Relaxed structures: Sr2Au2Al

Films of Sr2Au2Al with (100) faces were cut to different thicknesses. Each has the bulk's composition, and bare surfaces. Indices refer to the conventional cell of the ordered crystal (Fdd2). The in-plane lattice was held at the bulk's, and all atoms relaxed.

Sr2Au2Al (Fdd2), relaxed in PBEsol:
{"group": "Fdd2", "cell": {"a": 10.814, "b": 15.826, "c": 6.043}, "sites": [["Al", "8a", 0, 0, 0.7263], ["Au", "16b", 0.0895, 0.3717, 0.005], ["Sr", "16b", 0.0834, 0.2981, 0.4992]]}

The (100) surface of Sr2Au2Al (Fdd2), 5.4 Å film, relaxed in r2SCAN:
10
Lattice="6.0998 0 0 -3.0499 7.9106 0 0 0 17.6386" pbc="T T F"
Sr 3.126 3.006 6.459
Au 0.077 2.076 6.803
Al 4.715 0.072 7.637
Au 2.88 5.844 8.229
Sr -0.03 4.823 8.309
Sr 1.495 0.868 9.33
Au 4.405 1.889 9.41
Al 3.19 4.027 10.001
Au -1.448 6.031 10.835
Sr 1.601 6.961 11.18

The (100) surface of Sr2Au2Al (Fdd2), 5.4 Å film, relaxed in PBEsol:
10
Lattice="6.0432 0 0 -3.0216 7.913 0 0 0 17.6386" pbc="T T F"
Sr 3.093 3.008 6.52
Au 0.074 2.08 6.859
Al 4.666 0.066 7.633
Au 2.86 5.855 8.245
Sr -0.026 4.818 8.318
Sr 1.485 0.861 9.32
Au 4.371 1.898 9.393
Al 3.155 4.022 10.005
Au -1.436 6.036 10.779
Sr 1.582 6.965 11.118

The (100) surface of Sr2Au2Al (Fdd2), 8.1 Å film, relaxed in r2SCAN:
15
Lattice="6.0998 0 0 -3.0499 7.9106 0 0 0 20.3423" pbc="T T F"
Sr 3.102 3.093 6.457
Au 0.069 2.095 6.749
Al 4.793 0.016 7.583
Sr -0.085 4.836 8.306
Au 2.859 5.809 8.392
Sr 1.589 0.699 9.149
Au 4.553 1.966 9.276
Al 3.118 3.955 10.171
Au -1.546 5.945 11.066
Sr 1.589 7.212 11.194
Au 2.859 2.102 11.951
Sr -0.085 3.075 12.036
Al -1.307 7.895 12.759
Au 0.069 5.815 13.593
Sr 3.102 4.817 13.885

The (100) surface of Sr2Au2Al (Fdd2), 8.1 Å film, relaxed in PBEsol:
15
Lattice="6.0432 0 0 -3.0216 7.913 0 0 0 20.3423" pbc="T T F"
Sr 3.07 3.094 6.544
Au 0.069 2.105 6.836
Al 4.749 0.021 7.614
Sr -0.075 4.842 8.345
Au 2.856 5.826 8.418
Sr 1.574 0.695 9.176
Au 4.501 1.98 9.298
Al 3.052 3.957 10.171
Au -1.543 5.933 11.044
Sr 1.574 7.218 11.167
Au 2.856 2.088 11.924
Sr -0.075 3.071 11.997
Al -1.294 7.893 12.729
Au 0.069 5.809 13.506
Sr 3.07 4.819 13.798

The (100) surface of Sr2Au2Al (Fdd2), 10.8 Å film, relaxed in r2SCAN:
20
Lattice="6.0998 0 0 -3.0499 7.9106 0 0 0 23.0459" pbc="T T F"
Sr 3.102 3.033 6.421
Au 0.08 2.093 6.74
Al 4.782 0.027 7.561
Sr -0.107 4.862 8.202
Au 2.849 5.797 8.327
Sr 1.572 0.679 9.17
Au 4.535 1.962 9.249
Al 3.193 4.018 10.156
Sr 1.546 7.137 11.145
Au -1.541 5.989 11.171
Au 3.034 2.034 11.875
Sr 0.021 3.181 11.901
Al 1.668 0.063 12.89
Au -0.04 5.918 13.797
Sr 3.097 4.635 13.875
Au 1.324 1.842 14.719
Sr 4.468 0.906 14.843
Al 0.207 3.982 15.485
Au 1.605 6.048 16.306
Sr -1.473 6.988 16.625

The (100) surface of Sr2Au2Al (Fdd2), 10.8 Å film, relaxed in PBEsol:
20
Lattice="6.0432 0 0 -3.0216 7.913 0 0 0 23.0459" pbc="T T F"
Sr 3.073 3.041 6.544
Au 0.081 2.106 6.855
Al 4.75 0.027 7.608
Sr -0.091 4.866 8.285
Au 2.851 5.82 8.402
Sr 1.558 0.678 9.226
Au 4.478 1.963 9.298
Al 3.124 4.001 10.19
Au -1.526 5.972 11.153
Sr 1.529 7.136 11.153
Au 3.007 2.015 11.893
Sr 0.018 3.179 11.893
Al 1.613 0.045 12.856
Au -0.055 5.92 13.748
Sr 3.069 4.634 13.82
Au 1.34 1.863 14.644
Sr 4.441 0.91 14.761
Al 0.217 3.984 15.438
Au 1.592 6.062 16.191
Sr -1.46 6.997 16.502
